Relaxed structures: R-3c Zr3O(0001) on R-3m MgAl2Se4(0001)

4 cells of Zr3O(0001) on 9 of MgAl2Se4(0001), with [11-20] along [1-210]; the film is strained by +3.0% and +3.0% in the plane and −1.9% along its normal. The learned potential PET-MAD placed the film on the substrate, for up to three pairs of terminations. DFT then relaxed up to 6 Å on each side of the interface, with the rest of the substrate held and the rest of the film rigid, and the same atoms of each slab alone.

The interface (36 Al, 18 Mg, 20 O, 72 Se and 60 Zr atoms), relaxed in r2SCAN+rVV10:
206
Lattice="11.6225 0 0 -5.8112 10.0654 0 0 0 50.4" pbc="T T F"
Se 1.94 1.104 7.217
Se 5.815 1.104 7.217
Se 9.689 1.104 7.217
Se 0.003 4.459 7.217
Se 3.877 4.459 7.217
Se 7.752 4.459 7.217
Se -1.934 7.814 7.217
Se 1.94 7.814 7.217
Se 5.815 7.814 7.217
Al 0.003 2.222 8.277
Al 3.877 2.222 8.277
Al 7.751 2.222 8.277
Al -1.934 5.577 8.277
Al 1.94 5.577 8.277
Al 5.814 5.577 8.277
Al -3.872 8.932 8.277
Al 0.003 8.932 8.277
Al 3.877 8.932 8.277
Se 0.001 2.236 10.56
Se 3.875 2.236 10.56
Se 7.749 2.236 10.56
Se -1.936 5.591 10.56
Se 1.938 5.591 10.56
Se 5.812 5.591 10.56
Se -3.873 8.946 10.56
Se 0.001 8.946 10.56
Se 3.875 8.946 10.56
Mg 1.937 1.118 11.994
Mg 5.811 1.118 11.994
Mg 9.685 1.118 11.994
Mg 0 4.473 11.994
Mg 3.874 4.473 11.994
Mg 7.748 4.473 11.994
Mg -1.937 7.829 11.994
Mg 1.937 7.829 11.994
Mg 5.811 7.829 11.994
Se 0 0 13.427
Se 3.874 0 13.427
Se 7.748 0 13.427
Se -1.937 3.355 13.427
Se 1.937 3.355 13.427
Se 5.811 3.355 13.427
Se -3.874 6.71 13.427
Se 0 6.71 13.427
Se 3.874 6.71 13.427
Al 0 0 15.712
Al 3.874 0 15.712
Al 7.748 0 15.712
Al -1.937 3.355 15.712
Al 1.937 3.355 15.712
Al 5.811 3.355 15.712
Al -3.874 6.71 15.712
Al 0 6.71 15.712
Al 3.874 6.71 15.712
Se 1.937 1.118 16.764
Se 5.811 1.118 16.764
Se 9.685 1.118 16.764
Se 0 4.473 16.764
Se 3.874 4.473 16.764
Se 7.748 4.473 16.764
Se -1.937 7.829 16.764
Se 1.937 7.829 16.764
Se 5.811 7.829 16.764
Se 0 0 20.082
Se 3.874 0 20.082
Se 7.748 0 20.082
Se -1.937 3.355 20.082
Se 1.937 3.355 20.082
Se 5.811 3.355 20.082
Se -3.874 6.71 20.082
Se 0 6.71 20.082
Se 3.874 6.71 20.082
Al 1.937 1.118 21.134
Al 5.811 1.118 21.134
Al 9.685 1.118 21.134
Al 0 4.473 21.134
Al 3.874 4.473 21.134
Al 7.748 4.473 21.134
Al -1.937 7.829 21.134
Al 1.937 7.829 21.134
Al 5.811 7.829 21.134
Se 1.937 1.118 23.419
Se 5.811 1.118 23.419
Se 9.685 1.118 23.419
Se 0 4.473 23.419
Se 3.874 4.473 23.419
Se 7.748 4.473 23.419
Se -1.937 7.829 23.419
Se 1.937 7.829 23.419
Se 5.811 7.829 23.419
Mg 0 0 24.851
Mg 3.874 0 24.851
Mg 7.748 0 24.851
Mg -1.937 3.355 24.851
Mg 1.937 3.355 24.851
Mg 5.811 3.355 24.851
Mg -3.874 6.71 24.851
Mg 0 6.71 24.851
Mg 3.874 6.71 24.851
Se 3.851 2.229 26.29
Se 7.769 2.226 26.314
Se 0.003 2.262 26.287
Se -1.957 5.582 26.292
Se 1.959 5.577 26.295
Se 5.813 5.617 26.287
Se -3.853 8.933 26.301
Se 3.856 8.936 26.307
Se 0 8.971 26.308
Al 3.804 2.18 28.581
Al 7.793 2.229 28.61
Al -0.001 2.349 28.577
Al -1.974 5.544 28.583
Al 2.038 5.569 28.587
Al 5.808 5.672 28.578
Al -3.812 8.942 28.594
Al 3.843 8.931 28.603
Al 0.008 9.004 28.604
Se 0.014 0.048 29.405
Se 5.781 3.368 29.397
Se 0.025 6.692 29.399
Se 7.758 0.017 29.802
Se 1.948 3.375 29.836
Se 9.674 3.359 29.836
Se -3.859 6.722 29.796
Se 3.898 6.733 29.831
Se -1.929 10.049 29.829
Zr 2.925 1.652 32.129
Zr 8.706 1.682 32.119
Zr -0.028 3.357 32.133
Zr 5.862 3.397 32.091
Zr -2.873 5.051 32.113
Zr 2.934 5.078 32.138
Zr -0.04 6.739 32.092
Zr 5.816 6.681 32.123
Zr -2.93 8.412 32.123
Zr 2.917 8.413 32.115
Zr -5.78 10.03 32.098
Zr 0.012 10.059 32.108
O 1.946 3.365 33.283
O 7.751 3.364 33.337
O -0.96 8.388 33.333
O 4.856 8.399 33.329
Zr 9.761 0.015 34.575
Zr 6.745 1.737 34.578
Zr 0.936 1.763 34.563
Zr 3.841 3.291 34.558
Zr 9.646 3.305 34.599
Zr 1.061 5.036 34.563
Zr 6.873 5.037 34.585
Zr -1.979 6.792 34.582
Zr 3.853 6.798 34.6
Zr 0.952 8.338 34.575
Zr 6.745 8.318 34.581
Zr -1.856 10.057 34.597
O -0.963 1.689 35.838
O 4.845 1.684 35.836
O -3.869 6.718 35.848
O 1.945 6.715 35.837
Zr 0.037 0.057 37.111
Zr 5.848 0.057 37.111
Zr 2.941 1.632 37.112
Zr 8.752 1.632 37.112
Zr -0.05 3.361 37.12
Zr 5.761 3.361 37.12
Zr -2.868 5.09 37.111
Zr 2.943 5.09 37.111
Zr 0.036 6.665 37.112
Zr 5.847 6.665 37.112
Zr -2.956 8.393 37.12
Zr 2.855 8.393 37.12
O 1.945 0.008 38.385
O 7.757 0.008 38.385
O -0.96 5.04 38.385
O 4.851 5.04 38.385
Zr -1.974 3.42 39.647
Zr 3.838 3.42 39.647
Zr 0.943 4.966 39.649
Zr 6.755 4.966 39.649
Zr -4.879 8.452 39.647
Zr 0.932 8.452 39.647
Zr -1.962 9.998 39.649
Zr 3.849 9.998 39.649
Zr 1.049 1.677 39.653
Zr 6.86 1.677 39.653
Zr -1.857 6.71 39.653
Zr 3.955 6.71 39.653
O 1.947 3.358 40.872
O 7.758 3.358 40.872
O -0.959 8.391 40.872
O 4.852 8.391 40.872
Zr 5.73 0.068 42.116
Zr 11.541 0.068 42.116
Zr 3.014 1.715 42.112
Zr 8.825 1.715 42.112
Zr -0.012 3.256 42.105
Zr 5.799 3.256 42.105
Zr 2.825 5.101 42.116
Zr 8.636 5.101 42.116
Zr 0.108 6.747 42.112
Zr 5.92 6.747 42.112
Zr -2.917 8.289 42.105
Zr 2.894 8.289 42.105
O -0.96 1.682 43.091
O 4.851 1.682 43.091
O -3.866 6.715 43.091
O 1.945 6.715 43.091

The strained slab of R-3c Zr3O(0001) alone (20 O and 60 Zr atoms), relaxed in r2SCAN+rVV10:
80
Lattice="11.6225 0 0 -5.8112 10.0654 0 0 0 25.6" pbc="T T F"
Zr 2.893 1.685 7.336
Zr 8.704 1.685 7.336
Zr 0.031 3.391 7.334
Zr 5.842 3.391 7.334
Zr -2.877 5.027 7.331
Zr 2.934 5.027 7.331
Zr -0.012 6.717 7.336
Zr 5.799 6.718 7.336
Zr -2.875 8.424 7.335
Zr 2.937 8.424 7.334
Zr -5.782 10.06 7.331
Zr 0.029 10.06 7.331
O 1.954 3.37 8.542
O 7.765 3.37 8.542
O -0.951 8.402 8.542
O 4.86 8.402 8.542
Zr 3.965 0.025 9.76
Zr 9.776 0.025 9.76
Zr 0.939 1.754 9.763
Zr 6.75 1.754 9.763
Zr 3.864 3.3 9.757
Zr 9.676 3.3 9.756
Zr 1.059 5.057 9.761
Zr 6.871 5.057 9.76
Zr -1.967 6.786 9.763
Zr 3.845 6.786 9.763
Zr 0.959 8.333 9.756
Zr 6.77 8.333 9.756
O -0.952 1.692 11.044
O 4.86 1.692 11.044
O -3.857 6.724 11.044
O 1.954 6.724 11.044
Zr 0.047 0.064 12.322
Zr 5.858 0.064 12.322
Zr 2.951 1.639 12.322
Zr 8.762 1.639 12.322
Zr -0.04 3.367 12.33
Zr 5.771 3.367 12.33
Zr -2.858 5.096 12.322
Zr 2.953 5.096 12.322
Zr 0.045 6.672 12.322
Zr 5.857 6.672 12.322
Zr -2.946 8.4 12.33
Zr 2.865 8.4 12.33
O 1.955 0.014 13.595
O 7.766 0.014 13.595
O -0.95 5.047 13.595
O 4.861 5.047 13.595
Zr 1.059 1.684 14.864
Zr 6.87 1.684 14.864
Zr -1.964 3.426 14.858
Zr 3.847 3.426 14.858
Zr 0.953 4.973 14.86
Zr 6.764 4.973 14.86
Zr -1.847 6.717 14.864
Zr 3.965 6.717 14.864
Zr -4.869 8.459 14.858
Zr 0.942 8.459 14.858
Zr -1.952 10.005 14.86
Zr 3.859 10.005 14.86
O 1.957 3.365 16.082
O 7.768 3.365 16.082
O -0.949 8.398 16.082
O 4.862 8.398 16.082
Zr 5.74 0.075 17.326
Zr 11.551 0.075 17.326
Zr 3.024 1.721 17.322
Zr 8.835 1.721 17.322
Zr -0.002 3.263 17.316
Zr 5.809 3.263 17.316
Zr 2.834 5.107 17.326
Zr 8.646 5.107 17.326
Zr 0.118 6.754 17.322
Zr 5.93 6.754 17.322
Zr -2.907 8.296 17.316
Zr 2.904 8.296 17.316
O -0.95 1.688 18.302
O 4.861 1.688 18.302
O -3.856 6.721 18.302
O 1.955 6.721 18.302

The interface (36 Al, 18 Mg, 20 O, 72 Se and 60 Zr atoms), relaxed in r2SCAN+rVV10:
206
Lattice="11.6225 0 0 -5.8112 10.0654 0 0 0 50.4" pbc="T T F"
Se 1.94 1.104 7.332
Se 5.815 1.104 7.332
Se 9.689 1.104 7.332
Se 0.003 4.459 7.332
Se 3.877 4.459 7.332
Se 7.752 4.459 7.332
Se -1.934 7.814 7.332
Se 1.94 7.814 7.332
Se 5.815 7.814 7.332
Al 0.003 2.222 8.392
Al 3.877 2.222 8.392
Al 7.751 2.222 8.392
Al -1.934 5.577 8.392
Al 1.94 5.577 8.392
Al 5.814 5.577 8.392
Al -3.872 8.932 8.392
Al 0.003 8.932 8.392
Al 3.877 8.932 8.392
Se 0.001 2.236 10.675
Se 3.875 2.236 10.675
Se 7.749 2.236 10.675
Se -1.936 5.591 10.675
Se 1.938 5.591 10.675
Se 5.812 5.591 10.675
Se -3.873 8.946 10.675
Se 0.001 8.946 10.675
Se 3.875 8.946 10.675
Mg 1.937 1.118 12.109
Mg 5.811 1.118 12.109
Mg 9.685 1.118 12.109
Mg 0 4.473 12.109
Mg 3.874 4.473 12.109
Mg 7.748 4.473 12.109
Mg -1.937 7.829 12.109
Mg 1.937 7.829 12.109
Mg 5.811 7.829 12.109
Se 0 0 13.542
Se 3.874 0 13.542
Se 7.748 0 13.542
Se -1.937 3.355 13.542
Se 1.937 3.355 13.542
Se 5.811 3.355 13.542
Se -3.874 6.71 13.542
Se 0 6.71 13.542
Se 3.874 6.71 13.542
Al 0 0 15.826
Al 3.874 0 15.826
Al 7.748 0 15.826
Al -1.937 3.355 15.826
Al 1.937 3.355 15.826
Al 5.811 3.355 15.826
Al -3.874 6.71 15.826
Al 0 6.71 15.826
Al 3.874 6.71 15.826
Se 1.937 1.118 16.879
Se 5.811 1.118 16.879
Se 9.685 1.118 16.879
Se 0 4.473 16.879
Se 3.874 4.473 16.879
Se 7.748 4.473 16.879
Se -1.937 7.829 16.879
Se 1.937 7.829 16.879
Se 5.811 7.829 16.879
Se 0 0 20.197
Se 3.874 0 20.197
Se 7.748 0 20.197
Se -1.937 3.355 20.197
Se 1.937 3.355 20.197
Se 5.811 3.355 20.197
Se -3.874 6.71 20.197
Se 0 6.71 20.197
Se 3.874 6.71 20.197
Al 1.937 1.118 21.249
Al 5.811 1.118 21.249
Al 9.685 1.118 21.249
Al 0 4.473 21.249
Al 3.874 4.473 21.249
Al 7.748 4.473 21.249
Al -1.937 7.829 21.249
Al 1.937 7.829 21.249
Al 5.811 7.829 21.249
Se 1.937 1.118 23.534
Se 5.811 1.118 23.534
Se 9.685 1.118 23.534
Se 0 4.473 23.534
Se 3.874 4.473 23.534
Se 7.748 4.473 23.534
Se -1.937 7.829 23.534
Se 1.937 7.829 23.534
Se 5.811 7.829 23.534
Mg 0 0 24.966
Mg 3.874 0 24.966
Mg 7.748 0 24.966
Mg -1.937 3.355 24.966
Mg 1.937 3.355 24.966
Mg 5.811 3.355 24.966
Mg -3.874 6.71 24.966
Mg 0 6.71 24.966
Mg 3.874 6.71 24.966
Se 3.881 2.24 26.266
Se -0.013 2.236 26.41
Se 7.756 2.236 26.418
Se -1.937 5.592 26.444
Se 1.935 5.606 26.403
Se 5.811 5.596 26.45
Se -3.88 8.937 26.381
Se 0.005 8.941 26.428
Se 3.873 8.945 26.451
Al 3.887 2.242 28.521
Al 0.015 2.242 28.695
Al 7.757 2.228 28.708
Al -1.924 5.591 28.741
Al 1.944 5.608 28.69
Al 5.824 5.589 28.742
Al -3.875 8.949 28.663
Al 0.004 8.949 28.717
Al 3.878 8.946 28.751
Se 3.848 0.083 29.605
Se 2.016 3.33 29.6
Se 5.758 3.292 29.681
Se 0.046 0.009 29.764
Se 7.73 0.013 29.82
Se -1.93 3.351 29.83
Se -3.858 6.74 29.819
Se 0.015 6.706 29.832
Se 3.869 6.692 29.835
O 7.048 4.184 32.13
O 4.052 9.141 32.075
O 1.124 4.116 32.179
O -1.66 9.004 32.172
Zr 3.139 0.597 33.022
Zr 8.919 0.643 33.049
Zr 6.126 2.504 33.005
Zr 3.232 7.5 33.018
Zr 5.928 9.238 32.993
Zr 0.302 2.472 33.112
Zr 3.016 4.139 33.071
Zr 8.88 4.155 33.063
Zr 0.197 5.707 33.077
Zr 6.048 5.702 33.1
Zr -2.622 7.464 33.105
Zr 0.151 9.161 33.118
O 1.193 0.74 34.3
O 6.993 0.753 34.295
O 4.104 5.778 34.297
O -1.718 5.768 34.352
Zr 5.091 0.813 35.519
Zr 10.901 0.787 35.535
Zr 2.199 2.36 35.524
Zr 8.001 2.361 35.526
Zr 4.999 4.097 35.534
Zr 2.197 5.842 35.526
Zr 5.092 7.413 35.53
Zr -3.734 9.131 35.522
Zr 2.106 9.136 35.546
Zr -0.809 4.094 35.552
Zr 7.997 5.822 35.558
Zr -0.716 7.401 35.559
O 4.093 2.423 36.808
O 9.905 2.415 36.815
O 1.19 7.457 36.815
O 6.996 7.454 36.814
Zr 3.185 0.741 38.079
Zr 8.996 0.741 38.079
Zr 0.191 2.472 38.079
Zr 6.003 2.472 38.079
Zr 3.098 4.048 38.087
Zr 8.909 4.048 38.087
Zr 0.279 5.774 38.079
Zr 6.09 5.774 38.079
Zr -2.714 7.504 38.079
Zr 3.097 7.504 38.079
Zr 0.192 9.08 38.087
Zr 6.003 9.08 38.087
O 1.183 4.096 39.367
O 6.994 4.096 39.367
O -1.723 9.129 39.367
O 4.088 9.129 39.367
Zr 5.112 0.675 40.628
Zr 10.923 0.675 40.628
Zr 2.085 2.411 40.625
Zr 7.896 2.411 40.625
Zr -0.711 4.159 40.637
Zr 5.1 4.159 40.637
Zr 2.206 5.708 40.628
Zr 8.017 5.708 40.628
Zr -0.821 7.443 40.625
Zr 4.99 7.443 40.625
Zr -3.617 9.192 40.637
Zr 2.194 9.192 40.637
O 1.19 0.743 41.852
O 7.002 0.743 41.852
O -1.715 5.775 41.852
O 4.096 5.775 41.852
Zr 3.115 0.748 43.097
Zr 8.926 0.748 43.097
Zr 0.241 2.396 43.1
Zr 6.053 2.396 43.1
Zr 3.124 4.121 43.098
Zr 8.936 4.121 43.098
Zr 0.209 5.781 43.097
Zr 6.02 5.781 43.097
Zr -2.664 7.428 43.1
Zr 3.147 7.428 43.1
Zr 0.219 9.154 43.098
Zr 6.03 9.154 43.098

The strained slab of R-3c Zr3O(0001) alone (20 O and 60 Zr atoms), relaxed in r2SCAN+rVV10:
80
Lattice="11.6225 0 0 -5.8112 10.0654 0 0 0 24" pbc="T T F"
O 1.19 4.1 6.502
O 7.001 4.1 6.502
O -1.716 9.133 6.502
O 4.095 9.133 6.502
Zr 3.132 0.637 7.467
Zr 8.944 0.637 7.466
Zr 0.318 2.48 7.467
Zr 6.129 2.48 7.467
Zr 3.029 4.151 7.468
Zr 8.841 4.151 7.468
Zr 0.227 5.67 7.467
Zr 6.038 5.67 7.466
Zr -2.588 7.513 7.467
Zr 3.224 7.513 7.467
Zr 0.123 9.184 7.468
Zr 5.935 9.184 7.468
O 1.194 0.742 8.702
O 7.006 0.742 8.702
O -1.711 5.775 8.702
O 4.1 5.775 8.702
Zr 5.098 0.799 9.931
Zr 10.91 0.798 9.931
Zr 2.192 2.369 9.931
Zr 8.003 2.369 9.931
Zr -0.805 4.1 9.935
Zr 5.006 4.1 9.935
Zr 2.193 5.831 9.931
Zr 8.004 5.831 9.931
Zr -0.714 7.401 9.931
Zr 5.098 7.401 9.931
Zr -3.711 9.133 9.935
Zr 2.1 9.133 9.935
O 4.096 2.421 11.209
O 9.908 2.421 11.209
O 1.191 7.454 11.209
O 7.002 7.454 11.209
Zr 3.189 0.742 12.476
Zr 9.001 0.742 12.476
Zr 0.196 2.472 12.476
Zr 6.007 2.472 12.476
Zr 3.103 4.048 12.485
Zr 8.914 4.048 12.485
Zr 0.284 5.775 12.476
Zr 6.095 5.775 12.476
Zr -2.71 7.505 12.476
Zr 3.102 7.505 12.476
Zr 0.197 9.081 12.485
Zr 6.008 9.081 12.485
O 1.187 4.097 13.764
O 6.999 4.097 13.764
O -1.718 9.13 13.764
O 4.093 9.13 13.764
Zr 5.117 0.676 15.025
Zr 10.928 0.676 15.025
Zr 2.089 2.411 15.022
Zr 7.901 2.411 15.022
Zr -0.707 4.16 15.034
Zr 5.105 4.16 15.034
Zr 2.211 5.709 15.025
Zr 8.022 5.709 15.025
Zr -0.816 7.444 15.022
Zr 4.995 7.444 15.022
Zr -3.612 9.192 15.034
Zr 2.199 9.192 15.034
O 1.195 0.743 16.249
O 7.006 0.743 16.249
O -1.71 5.776 16.249
O 4.101 5.776 16.249
Zr 3.119 0.749 17.494
Zr 8.931 0.749 17.494
Zr 0.246 2.396 17.497
Zr 6.057 2.396 17.497
Zr 3.129 4.122 17.495
Zr 8.94 4.122 17.495
Zr 0.214 5.781 17.494
Zr 6.025 5.781 17.494
Zr -2.659 7.429 17.497
Zr 3.152 7.429 17.497
Zr 0.224 9.155 17.495
Zr 6.035 9.155 17.495
